Relaxed surfaces of Ir2AlO6 (Cmmm)

Miller indices refer to the conventional cell with roughly a = 6.2 Å, b = 18.9 Å, c = 3.0 Å. A slab's termination, or an adsorbate's site, needn't be the most stable one. Unless it was free, the lattice is the bulk crystal's, which may come from another functional.

A (010) slab (4 Al, 8 Ir and 24 O atoms), relaxed in RPBE:
36
Lattice="6.2055 0 0 0 6.3765 0 0 0 23.2923" pbc="T T F"
O 1.551 0 7.153
O 4.654 0 7.153
Ir 0 0 8.335
Ir 3.103 0 8.335
O 0 2.022 8.308
O 3.103 2.022 8.308
O 0 4.354 8.308
O 3.103 4.354 8.308
Al 1.551 3.188 8.552
Al 4.654 3.188 8.552
O 1.551 0 9.628
O 4.654 0 9.628
O 1.551 3.188 10.387
O 4.654 3.188 10.387
Ir 1.551 0 11.646
Ir 4.654 0 11.646
O 0 1.248 11.646
O 3.103 1.248 11.646
Ir 0 3.188 11.646
Ir 3.103 3.188 11.646
O 0 5.129 11.646
O 3.103 5.129 11.646
O 1.551 3.188 12.905
O 4.654 3.188 12.905
O 1.551 0 13.664
O 4.654 0 13.664
Al 1.551 3.188 14.741
Al 4.654 3.188 14.741
Ir 0 0 14.957
Ir 3.103 0 14.957
O 0 2.022 14.984
O 3.103 2.022 14.984
O 0 4.354 14.984
O 3.103 4.354 14.984
O 1.551 0 16.14
O 4.654 0 16.14

A (010) slab with OH added as an adsorbate (4 Al, 1 H, 8 Ir and 25 O atoms), relaxed in RPBE with the first 22 atoms held:
38
Lattice="6.2055 0 0 0 6.3765 0 0 0 23.2923" pbc="T T F"
O 1.551 0 5.903
O 4.654 0 5.903
Ir 0 0 7.085
Ir 3.103 0 7.085
O 0 2.022 7.058
O 3.103 2.022 7.058
O 0 4.354 7.058
O 3.103 4.354 7.058
Al 1.551 3.188 7.302
Al 4.654 3.188 7.302
O 1.551 0 8.378
O 4.654 0 8.378
O 1.551 3.188 9.137
O 4.654 3.188 9.137
Ir 1.551 0 10.396
Ir 4.654 0 10.396
O 0 1.248 10.396
O 3.103 1.248 10.396
Ir 0 3.188 10.396
Ir 3.103 3.188 10.396
O 0 5.129 10.396
O 3.103 5.129 10.396
O 4.653 3.188 11.623
O 1.553 3.188 11.676
O 1.554 -0.001 12.404
O 4.653 0.001 12.384
Al 4.659 3.186 13.447
O 6.152 1.983 13.634
O 6.154 4.391 13.629
O 3.159 1.988 13.662
O 3.159 4.388 13.66
Ir 3.114 6.374 13.686
Ir 6.198 6.374 13.682
Al 1.547 3.188 13.757
O 1.553 6.372 14.851
O 4.659 6.373 14.881
O 1.419 3.196 15.545
H 2.222 3.181 16.086

A (010) slab with O2H added as an adsorbate (4 Al, 1 H, 8 Ir and 26 O atoms, net moment 1 μB), relaxed in RPBE with the first 22 atoms held:
39
Lattice="6.2055 0 0 0 6.3765 0 0 0 23.2923" pbc="T T F"
O 1.551 0 5.903
O 4.654 0 5.903
Ir 0 0 7.085
Ir 3.103 0 7.085
O 0 2.022 7.058
O 3.103 2.022 7.058
O 0 4.354 7.058
O 3.103 4.354 7.058
Al 1.551 3.188 7.302
Al 4.654 3.188 7.302
O 1.551 0 8.378
O 4.654 0 8.378
O 1.551 3.188 9.137
O 4.654 3.188 9.137
Ir 1.551 0 10.396
Ir 4.654 0 10.396
O 0 1.248 10.396
O 3.103 1.248 10.396
Ir 0 3.188 10.396
Ir 3.103 3.188 10.396
O 0 5.129 10.396
O 3.103 5.129 10.396
O 4.654 3.18 11.641
O 1.551 3.188 11.679
O 1.551 0.007 12.403
O 4.654 0.014 12.395
Al 4.654 3.191 13.467
Al 1.551 3.198 13.627
Ir 3.118 0.004 13.672
Ir 6.19 0.003 13.672
O 3.122 2.007 13.708
O 6.186 2.007 13.707
O 3.137 4.373 13.679
O 6.172 4.373 13.68
O 4.654 0.002 14.867
O 1.552 6.292 14.884
O 1.551 3.133 15.683
H 1.564 5.067 15.844
O 1.568 4.227 16.462
